Relaxed structures: P63/mmc BN(0001) on R-3c IrF3(0001)

8 cells of BN(0001) on 2 of IrF3(0001), with [11-20] along [1-210]; the film is strained by −2.3% and −2.3% in the plane and −1.4% along its normal. The learned potential PET-MAD placed the film on the substrate, for up to three pairs of terminations. DFT then relaxed up to 6 Å on each side of the interface, with the rest of the substrate held and the rest of the film rigid, and the same atoms of each slab alone.

The strained slab of P63/mmc BN(0001) alone (48 B and 48 N atoms), relaxed in r2SCAN+rVV10:
96
Lattice="4.8882 0 0 0 8.4665 0 0 0 30.24" pbc="T T F"
B 1.296 0.255 7
B 3.74 0.255 7
N 1.296 1.666 7.003
N 3.74 1.666 7.003
B 0.074 2.372 6.994
B 2.518 2.372 6.994
N 0.074 3.783 6.965
N 2.518 3.783 6.966
B 1.296 4.488 6.961
B 3.74 4.489 6.961
N 1.296 5.899 6.951
N 3.74 5.9 6.951
B 0.074 6.605 6.966
B 2.518 6.605 6.966
N 0.074 8.016 6.988
N 2.518 8.016 6.988
N 1.279 0.241 10.278
N 3.723 0.241 10.278
B 1.279 1.652 10.28
B 3.723 1.652 10.28
N 0.057 2.358 10.278
N 2.501 2.358 10.278
B 0.056 3.768 10.266
B 2.501 3.768 10.266
N 1.279 4.474 10.26
N 3.723 4.474 10.26
B 1.279 5.885 10.259
B 3.723 5.885 10.259
N 0.057 6.591 10.26
N 2.501 6.591 10.26
B 0.057 8.002 10.272
B 2.501 8.002 10.272
B 1.285 0.25 13.547
B 3.729 0.25 13.547
N 1.285 1.661 13.546
N 3.729 1.661 13.546
B 0.063 2.367 13.547
B 2.507 2.367 13.547
N 0.063 3.778 13.546
N 2.507 3.778 13.546
B 1.285 4.484 13.547
B 3.729 4.484 13.547
N 1.285 5.894 13.546
N 3.729 5.894 13.546
B 0.063 6.6 13.547
B 2.507 6.6 13.547
N 0.063 8.011 13.546
N 2.507 8.011 13.546
N 1.283 0.252 16.736
N 3.727 0.252 16.736
B 1.283 1.663 16.736
B 3.727 1.663 16.736
N 0.061 2.368 16.736
N 2.505 2.368 16.736
B 0.061 3.779 16.736
B 2.505 3.779 16.736
N 1.283 4.485 16.736
N 3.727 4.485 16.736
B 1.283 5.896 16.736
B 3.727 5.896 16.736
N 0.061 6.601 16.736
N 2.505 6.601 16.736
B 0.061 8.013 16.736
B 2.505 8.013 16.736
B 1.292 0.24 20.009
B 3.736 0.24 20.009
N 1.292 1.651 20.009
N 3.736 1.651 20.009
B 0.07 2.357 20.009
B 2.514 2.357 20.009
N 0.07 3.768 20.009
N 2.514 3.768 20.009
B 1.292 4.473 20.009
B 3.736 4.473 20.009
N 1.292 5.884 20.009
N 3.736 5.884 20.009
B 0.07 6.59 20.009
B 2.514 6.59 20.009
N 0.07 8.001 20.009
N 2.514 8.001 20.009
N 1.298 0.257 23.295
N 3.742 0.257 23.295
B 1.298 1.668 23.298
B 3.742 1.668 23.298
N 0.076 2.373 23.295
N 2.52 2.373 23.295
B 0.076 3.785 23.298
B 2.52 3.785 23.298
N 1.298 4.49 23.295
N 3.742 4.49 23.295
B 1.298 5.901 23.298
B 3.742 5.901 23.298
N 0.076 6.607 23.295
N 2.52 6.607 23.295
B 0.076 8.018 23.298
B 2.52 8.018 23.298

The interface (48 B, 48 F, 16 Ir and 48 N atoms), relaxed in r2SCAN+rVV10:
160
Lattice="4.8882 0 0 0 8.4665 0 0 0 50.4" pbc="T T F"
F 3.887 3.085 7.32
F 3.041 5.854 7.398
Ir 4.754 4.928 7.558
F 1.517 3.816 7.683
F 0.719 6.734 7.739
F 3.094 8.405 7.736
F 0.977 1.347 7.922
Ir 2.38 7.048 8.843
Ir 0.244 2.783 8.867
F 4.108 1.48 9.997
F 1.608 5.569 10.048
F 4.062 7.103 9.971
F 1.685 8.415 10.132
F 1.693 2.677 10.211
F 4.16 4.165 10.172
Ir 4.886 0.01 11.203
Ir 2.465 4.212 11.248
F 0.789 1.455 12.377
F 3.309 2.822 12.377
F 0.789 4.19 12.377
F 3.234 5.688 12.377
F 0.865 7.056 12.377
F 3.234 8.423 12.377
Ir 2.444 1.411 13.511
Ir 0 5.644 13.511
F 1.579 0 14.644
F 4.099 1.367 14.644
F 1.655 2.866 14.644
F 4.023 4.233 14.644
F 1.655 5.601 14.644
F 4.099 7.099 14.644
Ir 0 2.822 15.778
Ir 2.444 7.056 15.778
F 3.234 0.044 16.912
F 0.865 1.411 16.912
F 3.234 2.778 16.912
F 0.789 4.277 16.912
F 3.309 5.644 16.912
F 0.789 7.012 16.912
Ir 0 0 18.045
Ir 2.444 4.233 18.045
F 4.091 1.444 19.187
F 1.591 2.8 19.168
F 4.098 4.208 19.186
F 1.668 5.692 19.173
F 4.031 7.072 19.198
F 1.65 8.423 19.185
Ir 2.443 1.399 20.338
Ir 0.024 5.658 20.319
F 3.26 2.836 21.447
F 0.886 4.222 21.406
F 0.868 7.101 21.426
F 3.313 0.031 21.514
F 0.828 1.369 21.521
F 3.276 5.652 21.451
Ir 0.001 2.827 22.614
Ir 2.489 7.07 22.657
F 4.014 4.238 23.625
F 1.542 2.855 23.805
F 1.684 5.64 23.772
F 4.011 7.011 23.797
F 1.686 8.308 23.847
F 4.101 1.606 23.858
Ir 2.548 4.363 25.058
N 4.169 0.849 26.538
N 1.727 0.864 26.5
B 2.953 1.543 26.517
B 1.728 7.909 26.48
B 4.169 7.903 26.508
B 0.499 1.545 26.64
N 0.507 7.195 26.6
N 2.948 7.2 26.581
N 2.962 2.992 26.695
B 0.492 5.82 26.848
B 2.968 5.804 26.767
B 1.692 3.639 26.917
N 1.722 5.076 26.907
N 0.488 2.925 26.996
B 4.195 3.675 26.956
N 4.186 5.101 27.066
B 1.762 0.823 29.979
B 4.207 0.823 29.979
N 0.54 1.529 30.014
N 2.984 1.531 29.984
B 0.54 7.174 30.023
B 2.984 7.174 30.018
N 1.762 7.878 29.978
N 4.206 7.878 29.978
B 0.539 2.938 30.085
B 2.984 2.938 30.082
N 1.762 3.645 30.117
N 4.206 3.645 30.125
B 1.762 5.058 30.127
B 4.206 5.058 30.123
N 0.541 5.764 30.112
N 2.984 5.764 30.107
N 1.759 0.836 33.33
N 4.203 0.836 33.33
B 0.537 1.542 33.331
B 2.981 1.542 33.331
N 0.537 2.953 33.33
N 2.981 2.953 33.33
B 1.759 3.659 33.331
B 4.203 3.659 33.331
N 1.759 5.069 33.33
N 4.203 5.069 33.33
B 0.537 5.775 33.331
B 2.981 5.775 33.331
N 0.537 7.186 33.33
N 2.981 7.186 33.33
B 1.759 7.892 33.331
B 4.203 7.892 33.331
B 1.756 0.838 36.52
B 4.2 0.838 36.52
N 0.534 1.543 36.52
N 2.978 1.543 36.52
B 0.534 2.954 36.52
B 2.978 2.954 36.52
N 1.756 3.66 36.52
N 4.2 3.66 36.52
B 1.756 5.071 36.52
B 4.2 5.071 36.52
N 0.534 5.777 36.52
N 2.978 5.777 36.52
B 0.534 7.188 36.52
B 2.978 7.188 36.52
N 1.756 7.893 36.52
N 4.2 7.893 36.52
N 1.765 0.826 39.793
N 4.21 0.826 39.793
B 0.544 1.532 39.793
B 2.988 1.532 39.793
N 0.543 2.942 39.793
N 2.987 2.942 39.793
B 1.766 3.648 39.793
B 4.21 3.648 39.793
N 1.765 5.059 39.793
N 4.21 5.059 39.793
B 0.544 5.765 39.793
B 2.988 5.765 39.793
N 0.543 7.176 39.793
N 2.987 7.176 39.793
B 1.766 7.882 39.793
B 4.21 7.882 39.793
B 1.772 0.843 43.082
B 4.216 0.843 43.082
N 0.549 1.548 43.079
N 2.993 1.548 43.079
B 0.55 2.96 43.082
B 2.994 2.96 43.082
N 1.772 3.665 43.079
N 4.216 3.665 43.079
B 1.772 5.076 43.082
B 4.216 5.076 43.082
N 0.549 5.782 43.079
N 2.993 5.782 43.079
B 0.55 7.193 43.082
B 2.994 7.193 43.082
N 1.772 7.898 43.079
N 4.216 7.898 43.079
